Relaxed structures from a DFT study of Ca on Ru's site at the top of the slip by 1/3[-12-10] on (10-10) in Ru (P63/mmc)

They can include metastable forms and reference structures, such as a clean host or a free molecule. Learned potentials proposed many of the starting structures, and made any amorphous part.

A guest at one site (CaRu143), relaxed in r2SCAN with the slip held:
144
Lattice="5.4086 -8.5252 0 5.4086 8.5252 0 0.2704 0 21.2724" pbc="T T T"
Ru 5.408 -5.329 0.713
Ru 2.704 -1.065 0.708
Ru 5.409 -1.065 0.712
Ru 8.113 -1.065 0.71
Ru 2.704 3.196 0.708
Ru 5.409 3.196 0.712
Ru 8.113 3.196 0.71
Ru 5.408 7.46 0.713
Ru 4.056 -3.196 1.485
Ru 6.761 -3.197 1.486
Ru 1.351 1.066 1.486
Ru 4.057 1.066 1.487
Ru 6.762 1.066 1.489
Ru 9.464 1.066 1.492
Ru 4.056 5.328 1.485
Ru 6.761 5.328 1.486
Ru 4.056 -5.326 3.036
Ru 6.76 -5.329 3.04
Ru 1.352 -1.065 3.04
Ru 4.056 -1.066 3.04
Ru 6.762 -1.067 3.037
Ru 9.464 -1.068 3.036
Ru 4.056 3.197 3.04
Ru 6.762 3.198 3.037
Ru 5.41 -7.46 3.831
Ru 2.704 -3.191 3.825
Ru 5.408 -3.197 3.816
Ru 8.112 -3.203 3.825
Ru 2.704 1.066 3.831
Ru 5.409 1.066 3.83
Ru 8.113 1.066 3.821
Ru 5.408 5.328 3.816
Ru 5.404 -5.327 5.384
Ru 5.413 -1.069 5.383
Ru 8.113 -1.079 5.394
Ru 2.705 -1.048 5.415
Ru 2.705 3.179 5.415
Ru 5.413 3.2 5.383
Ru 8.113 3.21 5.394
Ru 5.404 7.458 5.384
Ru 4.084 1.066 6.144
Ru 4.061 -3.211 6.17
Ru 6.759 -3.186 6.165
Ru 1.327 1.066 6.165
Ru 6.761 1.066 6.182
Ru 9.458 1.066 6.177
Ru 4.061 5.342 6.17
Ru 6.759 5.318 6.165
Ru 6.742 -5.254 7.642
Ru 1.333 -1.14 7.642
Ru 4.072 -1.143 7.64
Ru 4.072 3.274 7.64
Ru 4.056 -5.313 7.669
Ru 6.764 -1.089 7.661
Ru 9.464 -1.081 7.669
Ru 6.764 3.22 7.661
Ru 8.11 1.066 8.522
Ru 5.283 -7.46 8.577
Ru 2.699 -3.18 8.569
Ru 5.412 -3.192 8.6
Ru 8.108 -3.214 8.569
Ru 5.535 1.066 8.599
Ru 5.412 5.323 8.6
Ca 2.71 1.066 8.692
Ru 4.348 -5.365 10.238
Ru 7.009 -5.196 10.242
Ru 1.601 -1.198 10.242
Ru 4.338 -1.091 10.245
Ru 7.02 -1.035 10.226
Ru 9.757 -1.029 10.238
Ru 4.338 3.222 10.245
Ru 7.02 3.166 10.226
Ru 5.736 -7.46 11.108
Ru 2.983 -3.221 11.134
Ru 5.658 -3.188 11.146
Ru 8.392 -3.173 11.134
Ru 5.652 1.066 11.136
Ru 8.383 1.066 11.123
Ru 5.658 5.32 11.146
Ru 2.971 1.066 11.249
Ru 5.679 -5.329 12.607
Ru 2.973 -1.094 12.601
Ru 5.68 -1.061 12.61
Ru 8.384 -1.054 12.595
Ru 2.973 3.225 12.601
Ru 5.68 3.193 12.61
Ru 8.384 3.185 12.595
Ru 5.679 7.46 12.607
Ru 4.324 -3.203 13.407
Ru 7.034 -3.192 13.4
Ru 1.624 1.066 13.422
Ru 4.321 1.066 13.421
Ru 7.033 1.066 13.396
Ru 9.738 1.066 13.391
Ru 4.324 5.334 13.407
Ru 7.034 5.323 13.4
Ru 4.326 -5.331 14.97
Ru 7.032 -5.323 14.974
Ru 1.623 -1.07 14.974
Ru 4.326 -1.07 14.976
Ru 7.032 -1.063 14.972
Ru 9.735 -1.063 14.97
Ru 4.326 3.201 14.976
Ru 7.032 3.194 14.972
Ru 8.385 1.066 15.748
Ru 5.679 -7.46 15.754
Ru 2.974 -3.199 15.753
Ru 5.68 -3.197 15.751
Ru 8.383 -3.195 15.753
Ru 2.973 1.066 15.757
Ru 5.678 1.066 15.753
Ru 5.68 5.328 15.751
Ru 5.678 -5.327 17.304
Ru 2.974 -1.067 17.305
Ru 5.68 -1.066 17.303
Ru 8.384 -1.065 17.304
Ru 2.974 3.198 17.305
Ru 5.68 3.197 17.303
Ru 8.384 3.196 17.304
Ru 5.678 7.459 17.304
Ru 4.326 -3.197 18.084
Ru 7.031 -3.196 18.084
Ru 1.621 1.066 18.084
Ru 4.328 1.066 18.084
Ru 7.033 1.066 18.085
Ru 9.735 1.066 18.085
Ru 4.326 5.328 18.084
Ru 7.031 5.327 18.084
Ru 4.328 -5.328 19.645
Ru 7.031 -5.328 19.645
Ru 1.623 -1.066 19.645
Ru 4.326 -1.065 19.645
Ru 7.031 -1.066 19.646
Ru 9.736 -1.066 19.645
Ru 4.326 3.197 19.645
Ru 7.031 3.197 19.646
Ru 5.681 -7.46 20.421
Ru 2.975 -3.197 20.417
Ru 5.679 -3.197 20.419
Ru 8.383 -3.197 20.417
Ru 2.974 1.066 20.418
Ru 5.678 1.066 20.421
Ru 8.383 1.066 20.415
Ru 5.679 5.328 20.419

A guest at one site (CaRu143), relaxed in r2SCAN with the slip held:
144
Lattice="5.4086 -8.5252 0 5.4086 8.5252 0 0.2704 0 21.2724" pbc="T T T"
Ru 5.408 -5.328 0.704
Ru 2.704 -1.066 0.707
Ru 5.409 -1.065 0.707
Ru 8.112 -1.065 0.707
Ru 2.705 3.197 0.704
Ru 5.41 3.197 0.71
Ru 8.111 3.197 0.712
Ru 5.409 7.459 0.707
Ru 4.055 -3.199 1.485
Ru 6.76 -3.198 1.487
Ru 1.352 1.066 1.487
Ru 4.058 1.067 1.483
Ru 6.761 1.067 1.488
Ru 9.464 1.067 1.485
Ru 4.058 5.327 1.483
Ru 6.761 5.327 1.488
Ru 4.068 -5.328 3.049
Ru 1.353 -1.067 3.036
Ru 4.057 -1.067 3.036
Ru 6.762 -1.065 3.036
Ru 9.465 -1.065 3.036
Ru 4.044 3.197 3.048
Ru 6.76 3.197 3.035
Ru 6.759 -5.328 3.054
Ru 5.407 -7.468 3.822
Ru 2.707 -3.201 3.818
Ru 5.407 -3.188 3.822
Ru 8.114 -3.187 3.824
Ru 2.705 1.056 3.824
Ru 5.406 1.068 3.818
Ru 8.116 1.07 3.818
Ru 5.406 5.326 3.818
Ru 5.367 -5.328 5.35
Ru 2.74 3.197 5.342
Ru 2.719 -1.086 5.383
Ru 5.401 -1.052 5.38
Ru 8.128 -1.045 5.383
Ru 5.405 3.197 5.39
Ru 8.108 3.197 5.388
Ru 5.401 7.445 5.38
Ru 4.068 -3.213 6.207
Ru 6.769 -3.131 6.163
Ru 1.36 1 6.163
Ru 4.042 1.079 6.188
Ru 6.756 1.069 6.178
Ru 9.476 1.081 6.207
Ru 4.042 5.315 6.188
Ru 6.756 5.325 6.178
Ru 4.073 -1.064 7.638
Ru 9.482 -1.068 7.638
Ru 3.978 -5.328 7.707
Ru 1.361 -1.076 7.652
Ru 6.769 -1.055 7.652
Ru 4.115 3.197 7.685
Ru 6.767 3.197 7.662
Ca 6.724 -5.328 7.826
Ru 5.361 -7.639 8.624
Ru 2.687 -3.148 8.556
Ru 5.361 -3.017 8.624
Ru 8.176 -3.024 8.619
Ru 2.768 0.893 8.619
Ru 8.095 1.016 8.556
Ru 5.41 1.052 8.562
Ru 5.41 5.342 8.562
Ru 4.374 -5.328 10.217
Ru 1.601 -1.057 10.233
Ru 7.009 -1.074 10.233
Ru 9.714 -1.105 10.231
Ru 4.306 -1.027 10.231
Ru 4.316 3.197 10.233
Ru 7.044 3.197 10.22
Ru 7.068 -5.328 10.398
Ru 5.669 -7.443 11.142
Ru 2.983 -3.209 11.113
Ru 5.669 -3.214 11.142
Ru 8.384 -3.21 11.149
Ru 2.976 1.079 11.149
Ru 5.68 1.081 11.125
Ru 8.391 1.077 11.113
Ru 5.68 5.313 11.125
Ru 5.672 -5.328 12.64
Ru 2.971 -1.07 12.593
Ru 5.675 -1.062 12.595
Ru 8.38 -1.061 12.593
Ru 2.988 3.197 12.634
Ru 5.687 3.197 12.607
Ru 8.384 3.197 12.601
Ru 5.675 7.456 12.595
Ru 4.323 -3.195 13.399
Ru 7.03 -3.186 13.407
Ru 1.621 1.055 13.407
Ru 4.331 1.06 13.401
Ru 7.033 1.064 13.39
Ru 9.731 1.064 13.399
Ru 4.331 5.334 13.401
Ru 7.033 5.33 13.39
Ru 4.326 -5.328 14.974
Ru 7.031 -5.328 14.976
Ru 1.621 -1.068 14.966
Ru 4.326 -1.066 14.965
Ru 7.03 -1.063 14.966
Ru 9.735 -1.066 14.965
Ru 4.33 3.197 14.973
Ru 7.034 3.197 14.962
Ru 5.678 -7.461 15.751
Ru 2.974 -3.197 15.75
Ru 5.678 -3.196 15.751
Ru 8.384 -3.196 15.751
Ru 2.975 1.065 15.751
Ru 5.68 1.066 15.75
Ru 8.383 1.065 15.75
Ru 5.68 5.327 15.75
Ru 5.679 -5.328 17.302
Ru 2.974 -1.066 17.301
Ru 5.679 -1.065 17.301
Ru 8.382 -1.065 17.301
Ru 2.975 3.197 17.302
Ru 5.683 3.197 17.307
Ru 8.381 3.197 17.305
Ru 5.679 7.459 17.301
Ru 4.326 -3.197 18.081
Ru 7.031 -3.196 18.081
Ru 1.622 1.065 18.081
Ru 4.328 1.066 18.081
Ru 7.032 1.065 18.078
Ru 9.734 1.066 18.081
Ru 4.328 5.328 18.081
Ru 7.032 5.329 18.078
Ru 4.33 -5.328 19.645
Ru 7.03 -5.328 19.644
Ru 1.623 -1.067 19.64
Ru 4.327 -1.066 19.642
Ru 7.031 -1.065 19.64
Ru 9.736 -1.066 19.642
Ru 4.324 3.197 19.646
Ru 7.031 3.197 19.639
Ru 5.68 -7.461 20.416
Ru 2.976 -3.198 20.419
Ru 5.68 -3.196 20.416
Ru 8.382 -3.196 20.416
Ru 2.973 1.065 20.416
Ru 5.678 1.066 20.419
Ru 8.385 1.067 20.419
Ru 5.678 5.327 20.419

A guest at one site (CaRu143), relaxed in r2SCAN with the slip held:
144
Lattice="5.4086 -8.5252 0 5.4086 8.5252 0 0.2704 0 21.2724" pbc="T T T"
Ru 5.409 -5.328 0.707
Ru 2.703 -1.066 0.707
Ru 5.411 -1.066 0.703
Ru 8.111 -1.067 0.704
Ru 2.703 3.198 0.707
Ru 5.411 3.198 0.703
Ru 8.111 3.198 0.704
Ru 5.409 7.459 0.707
Ru 4.056 -3.197 1.478
Ru 6.761 -3.201 1.49
Ru 1.352 1.066 1.489
Ru 4.06 1.066 1.495
Ru 6.761 1.066 1.48
Ru 9.461 1.066 1.494
Ru 4.056 5.328 1.478
Ru 6.761 5.333 1.49
Ru 4.058 -5.321 3.031
Ru 4.056 -1.073 3.033
Ru 6.761 -1.066 3.039
Ru 9.466 -1.072 3.031
Ru 4.056 3.204 3.033
Ru 6.761 3.198 3.039
Ru 6.76 -5.341 3.057
Ru 1.352 -1.053 3.057
Ru 5.374 -7.46 3.766
Ru 2.705 -3.212 3.809
Ru 5.408 -3.182 3.809
Ru 8.113 -3.181 3.809
Ru 2.739 1.066 3.767
Ru 5.398 1.066 3.829
Ru 8.125 1.066 3.829
Ru 5.408 5.313 3.809
Ru 5.373 -5.25 5.378
Ru 2.741 -1.147 5.381
Ru 5.406 -1.085 5.398
Ru 8.114 -1.085 5.398
Ru 5.406 3.216 5.398
Ru 8.114 3.216 5.398
Ru 2.741 3.278 5.381
Ru 5.373 7.381 5.378
Ru 4.053 -3.201 6.213
Ru 6.759 -3.197 6.185
Ca 1.359 1.066 6.239
Ru 4.146 1.066 6.196
Ru 6.762 1.066 6.177
Ru 9.378 1.066 6.2
Ru 4.053 5.332 6.213
Ru 6.759 5.328 6.185
Ru 4.088 -5.343 7.664
Ru 6.756 -5.211 7.742
Ru 1.348 -1.183 7.742
Ru 4.027 -1.063 7.662
Ru 6.764 -1.06 7.667
Ru 9.496 -1.051 7.664
Ru 4.027 3.195 7.662
Ru 6.764 3.191 7.667
Ru 2.698 -3.265 8.581
Ru 5.397 -3.118 8.571
Ru 8.107 -3.129 8.581
Ru 5.427 1.066 8.566
Ru 8.096 1.066 8.571
Ru 5.397 5.25 8.571
Ru 5.419 -7.46 8.681
Ru 2.729 1.066 8.675
Ru 4.322 -5.297 10.235
Ru 4.327 -1.057 10.237
Ru 7.034 -1.053 10.231
Ru 9.73 -1.097 10.235
Ru 4.327 3.188 10.237
Ru 7.034 3.184 10.231
Ru 7.033 -5.407 10.259
Ru 1.625 -0.987 10.259
Ru 2.965 -3.188 11.126
Ru 5.691 -3.204 11.119
Ru 8.374 -3.206 11.126
Ru 5.674 1.066 11.134
Ru 8.392 1.066 11.127
Ru 5.691 5.335 11.119
Ru 5.649 -7.46 11.176
Ru 2.996 1.066 11.164
Ru 5.674 -5.325 12.606
Ru 2.982 -1.068 12.61
Ru 5.677 -1.068 12.598
Ru 8.383 -1.069 12.599
Ru 2.982 3.199 12.61
Ru 5.677 3.199 12.598
Ru 8.383 3.2 12.599
Ru 5.674 7.456 12.606
Ru 4.329 -3.198 13.391
Ru 7.032 -3.195 13.394
Ru 1.62 1.066 13.397
Ru 4.335 1.066 13.414
Ru 7.03 1.066 13.391
Ru 9.726 1.066 13.413
Ru 4.329 5.33 13.391
Ru 7.032 5.327 13.394
Ru 4.326 -5.327 14.969
Ru 7.031 -5.327 14.968
Ru 1.622 -1.067 14.968
Ru 4.328 -1.067 14.968
Ru 7.031 -1.068 14.967
Ru 9.734 -1.067 14.969
Ru 4.328 3.198 14.968
Ru 7.031 3.199 14.967
Ru 5.678 -7.46 15.75
Ru 2.976 -3.197 15.746
Ru 5.678 -3.197 15.747
Ru 8.384 -3.197 15.746
Ru 5.678 5.328 15.747
Ru 2.976 1.066 15.75
Ru 5.681 1.066 15.751
Ru 8.381 1.066 15.752
Ru 5.678 -5.328 17.299
Ru 2.975 -1.067 17.299
Ru 5.679 -1.067 17.3
Ru 8.383 -1.067 17.299
Ru 2.975 3.198 17.299
Ru 5.679 3.198 17.3
Ru 8.383 3.198 17.299
Ru 5.678 7.459 17.299
Ru 4.327 -3.197 18.079
Ru 7.031 -3.199 18.076
Ru 1.622 1.066 18.079
Ru 4.327 1.066 18.08
Ru 7.031 1.066 18.076
Ru 9.736 1.066 18.08
Ru 4.327 5.328 18.079
Ru 7.031 5.33 18.076
Ru 4.328 -5.33 19.642
Ru 7.031 -5.329 19.641
Ru 1.623 -1.065 19.641
Ru 4.326 -1.065 19.643
Ru 7.031 -1.066 19.641
Ru 9.736 -1.064 19.642
Ru 4.326 3.196 19.643
Ru 7.031 3.198 19.641
Ru 5.678 -7.46 20.412
Ru 2.975 -3.197 20.412
Ru 5.679 -3.198 20.412
Ru 8.383 -3.197 20.412
Ru 2.975 1.066 20.412
Ru 5.679 1.066 20.416
Ru 8.383 1.066 20.417
Ru 5.679 5.329 20.412

A guest at one site (CaRu143), relaxed in r2SCAN with the slip held:
144
Lattice="5.4086 -8.5252 0 5.4086 8.5252 0 0.2704 0 21.2724" pbc="T T T"
Ru 5.325 -5.328 0.713
Ru 2.704 -1.055 0.716
Ru 5.409 -1.065 0.697
Ru 8.113 -1.076 0.716
Ca 2.704 3.197 0.702
Ru 5.492 3.197 0.713
Ru 8.113 3.197 0.73
Ru 5.409 7.459 0.697
Ru 4.053 -3.184 1.501
Ru 6.725 -3.119 1.529
Ru 1.316 0.988 1.529
Ru 4.092 0.988 1.529
Ru 6.764 1.053 1.501
Ru 9.462 1.053 1.501
Ru 6.764 5.341 1.501
Ru 4.092 5.406 1.529
Ru 4.061 -5.328 3.058
Ru 6.722 -5.328 3.123
Ru 1.354 -1.084 3.072
Ru 4.054 -1.084 3.071
Ru 6.763 -1.047 3.072
Ru 9.462 -1.047 3.071
Ru 4.096 3.197 3.122
Ru 6.756 3.197 3.059
Ru 2.704 -3.192 3.844
Ru 8.113 -3.208 3.82
Ru 2.704 1.077 3.82
Ru 8.113 1.061 3.844
Ru 5.407 -7.469 3.853
Ru 5.407 -3.187 3.853
Ru 5.41 1.057 3.853
Ru 5.41 5.337 3.853
Ru 5.406 -5.328 5.408
Ru 2.704 -1.061 5.412
Ru 5.408 -1.066 5.423
Ru 8.113 -1.071 5.412
Ru 2.704 3.197 5.412
Ru 5.412 3.197 5.409
Ru 8.112 3.197 5.418
Ru 5.408 7.459 5.423
Ru 4.054 -3.195 6.217
Ru 6.759 -3.198 6.211
Ru 1.351 1.067 6.211
Ru 4.058 1.067 6.211
Ru 6.763 1.063 6.217
Ru 9.463 1.063 6.217
Ru 4.058 5.327 6.211
Ru 6.763 5.331 6.217
Ru 4.055 -5.328 7.68
Ru 6.761 -5.328 7.684
Ru 1.354 -1.063 7.684
Ru 4.054 -1.063 7.684
Ru 6.763 -1.069 7.684
Ru 9.463 -1.069 7.684
Ru 4.056 3.197 7.684
Ru 6.763 3.197 7.68
Ru 5.408 -7.458 8.567
Ru 2.705 -3.197 8.57
Ru 5.408 -3.198 8.567
Ru 8.112 -3.201 8.571
Ru 2.704 1.07 8.571
Ru 5.41 1.068 8.567
Ru 8.113 1.065 8.57
Ru 5.41 5.326 8.567
Ru 4.327 -5.328 10.234
Ru 7.028 -5.328 10.233
Ru 1.622 -1.065 10.235
Ru 4.329 -1.067 10.234
Ru 7.03 -1.066 10.235
Ru 9.737 -1.064 10.234
Ru 4.329 3.197 10.231
Ru 7.03 3.197 10.235
Ru 5.678 -7.46 11.121
Ru 2.975 -3.196 11.119
Ru 5.678 -3.197 11.121
Ru 8.384 -3.197 11.119
Ru 2.975 1.065 11.119
Ru 5.679 1.066 11.121
Ru 8.383 1.065 11.119
Ru 5.679 5.328 11.121
Ru 5.68 -5.328 12.592
Ru 2.975 -1.065 12.589
Ru 5.679 -1.066 12.594
Ru 8.384 -1.066 12.589
Ru 2.975 3.197 12.589
Ru 5.677 3.197 12.593
Ru 8.383 3.197 12.587
Ru 5.679 7.46 12.594
Ru 4.327 -3.197 13.386
Ru 7.032 -3.196 13.383
Ru 1.624 1.065 13.383
Ru 4.326 1.065 13.384
Ru 7.03 1.065 13.385
Ru 9.736 1.066 13.386
Ru 4.326 5.329 13.384
Ru 7.03 5.329 13.385
Ru 7.03 -5.328 14.949
Ru 4.328 3.197 14.949
Ru 4.325 -5.328 14.957
Ru 1.624 -1.066 14.956
Ru 4.326 -1.066 14.957
Ru 7.032 -1.065 14.956
Ru 9.734 -1.065 14.957
Ru 7.033 3.197 14.956
Ru 5.677 -7.458 15.733
Ru 2.975 -3.199 15.738
Ru 5.677 -3.198 15.733
Ru 8.383 -3.197 15.736
Ru 2.975 1.066 15.736
Ru 5.681 1.067 15.733
Ru 8.383 1.068 15.738
Ru 5.681 5.327 15.733
Ru 5.685 -5.328 17.293
Ru 2.975 -1.071 17.287
Ru 5.679 -1.066 17.285
Ru 8.384 -1.061 17.287
Ru 2.975 3.197 17.295
Ru 5.673 3.197 17.293
Ru 8.383 3.197 17.281
Ru 5.679 7.46 17.285
Ru 4.328 -3.202 18.069
Ru 7.028 -3.183 18.067
Ru 1.62 1.052 18.067
Ru 4.33 1.052 18.067
Ru 7.03 1.07 18.07
Ru 9.737 1.07 18.069
Ru 4.33 5.342 18.067
Ru 7.03 5.324 18.07
Ru 4.332 -5.328 19.641
Ru 6.987 -5.328 19.568
Ru 1.607 -1.091 19.633
Ru 4.343 -1.091 19.633
Ru 7.015 -1.04 19.633
Ru 9.751 -1.04 19.633
Ru 4.371 3.197 19.567
Ru 7.026 3.197 19.641
Ru 5.696 -7.456 20.428
Ru 2.975 -3.195 20.419
Ru 5.696 -3.201 20.428
Ru 8.383 -3.107 20.371
Ru 2.975 0.976 20.371
Ru 5.662 1.07 20.428
Ru 8.383 1.064 20.419
Ru 5.662 5.324 20.428

A guest at one site (CaRu143), relaxed in r2SCAN with the slip held:
144
Lattice="5.4086 -8.5252 0 5.4086 8.5252 0 0.2704 0 21.2724" pbc="T T T"
Ru 2.704 -1.082 0.737
Ru 5.409 -1.05 0.737
Ru 8.112 -1.05 0.737
Ru 5.401 3.197 0.72
Ru 8.12 3.197 0.72
Ru 5.409 7.444 0.737
Ru 5.368 -5.328 0.791
Ru 2.744 3.197 0.791
Ru 4.056 -3.189 1.516
Ru 6.761 -3.207 1.483
Ru 1.352 1.075 1.483
Ru 4.057 1.057 1.516
Ru 6.76 1.062 1.508
Ru 9.464 1.058 1.516
Ru 4.057 5.337 1.516
Ru 6.76 5.332 1.508
Ru 4.052 -5.328 3.053
Ru 6.761 -5.328 3.057
Ru 1.352 -1.059 3.056
Ru 4.057 -1.066 3.068
Ru 6.761 -1.073 3.056
Ru 9.465 -1.065 3.068
Ru 4.061 3.197 3.053
Ru 6.76 3.197 3.069
Ru 5.409 -7.46 3.843
Ru 2.701 -3.195 3.846
Ru 5.409 -3.197 3.843
Ru 8.113 -3.196 3.843
Ru 2.705 1.065 3.843
Ru 5.411 1.064 3.845
Ru 8.11 1.064 3.846
Ru 5.411 5.33 3.845
Ru 5.406 -5.328 5.417
Ru 2.705 -1.065 5.415
Ru 5.408 -1.067 5.415
Ru 8.113 -1.067 5.415
Ru 2.707 3.197 5.417
Ru 5.41 3.197 5.412
Ru 8.112 3.197 5.414
Ru 5.408 7.46 5.415
Ru 4.057 -3.197 6.205
Ru 6.761 -3.198 6.207
Ru 1.352 1.066 6.207
Ru 4.055 1.066 6.205
Ru 6.761 1.065 6.206
Ru 9.466 1.066 6.205
Ru 4.055 5.328 6.205
Ru 6.761 5.329 6.206
Ru 4.056 -5.328 7.678
Ru 6.761 -5.328 7.677
Ru 1.352 -1.064 7.68
Ru 4.056 -1.065 7.678
Ru 6.761 -1.067 7.68
Ru 9.465 -1.066 7.678
Ru 4.057 3.197 7.677
Ru 6.76 3.197 7.681
Ru 5.41 -7.461 8.564
Ru 2.706 -3.198 8.565
Ru 5.41 -3.196 8.564
Ru 8.111 -3.197 8.564
Ru 2.702 1.066 8.564
Ru 5.407 1.066 8.567
Ru 8.114 1.066 8.565
Ru 5.407 5.328 8.567
Ru 4.327 -5.328 10.23
Ru 7.031 -5.328 10.229
Ru 1.623 -1.066 10.227
Ru 4.327 -1.067 10.229
Ru 7.031 -1.065 10.227
Ru 9.735 -1.065 10.229
Ru 4.326 3.197 10.23
Ru 7.031 3.197 10.226
Ru 5.68 -7.461 11.115
Ru 2.973 -3.197 11.116
Ru 5.68 -3.196 11.115
Ru 8.383 -3.195 11.115
Ru 2.974 1.064 11.115
Ru 5.68 1.065 11.116
Ru 8.382 1.066 11.116
Ru 5.68 5.329 11.116
Ru 5.679 -5.328 12.579
Ru 2.974 -1.066 12.587
Ru 5.68 -1.065 12.587
Ru 8.383 -1.066 12.587
Ru 2.975 3.197 12.578
Ru 5.683 3.197 12.587
Ru 8.379 3.197 12.589
Ru 5.68 7.459 12.587
Ru 4.325 -3.198 13.377
Ru 7.031 -3.196 13.381
Ru 1.622 1.065 13.381
Ru 4.329 1.067 13.377
Ru 7.031 1.067 13.383
Ru 9.733 1.067 13.377
Ru 4.329 5.327 13.377
Ru 7.031 5.326 13.383
Ru 4.327 -1.065 14.947
Ru 9.735 -1.066 14.947
Ru 7.031 3.197 14.943
Ru 4.335 -5.328 14.954
Ru 7.031 -5.328 14.958
Ru 1.623 -1.072 14.95
Ru 7.031 -1.06 14.95
Ru 4.318 3.197 14.955
Ru 5.676 -7.474 15.733
Ru 2.976 -3.202 15.734
Ru 5.676 -3.182 15.733
Ru 8.386 -3.182 15.733
Ru 2.978 1.051 15.733
Ru 5.678 1.07 15.734
Ru 8.384 1.07 15.734
Ru 5.678 5.324 15.734
Ru 5.639 -5.328 17.22
Ru 3.015 3.197 17.219
Ru 2.991 -1.092 17.286
Ru 5.663 -1.039 17.286
Ru 8.399 -1.039 17.286
Ru 5.673 3.197 17.294
Ru 8.39 3.197 17.293
Ru 5.663 7.433 17.286
Ru 7.031 -3.107 18.029
Ru 1.623 0.976 18.029
Ru 4.344 -3.201 18.087
Ru 4.31 1.07 18.087
Ru 7.031 1.064 18.078
Ru 9.753 1.07 18.087
Ru 4.31 5.324 18.087
Ru 7.031 5.33 18.078
Ru 4.242 -5.328 19.644
Ca 7.031 -5.328 19.632
Ru 1.623 -1.055 19.646
Ru 4.327 -1.065 19.626
Ru 7.031 -1.076 19.646
Ru 9.735 -1.066 19.626
Ru 4.412 3.197 19.643
Ru 7.031 3.197 19.662
Ru 2.971 -3.181 20.425
Ru 5.683 1.051 20.425
Ru 8.379 1.05 20.425
Ru 5.683 5.343 20.425
Ru 5.642 -7.537 20.455
Ru 5.642 -3.119 20.455
Ru 8.42 -3.12 20.455
Ru 3.011 0.988 20.455
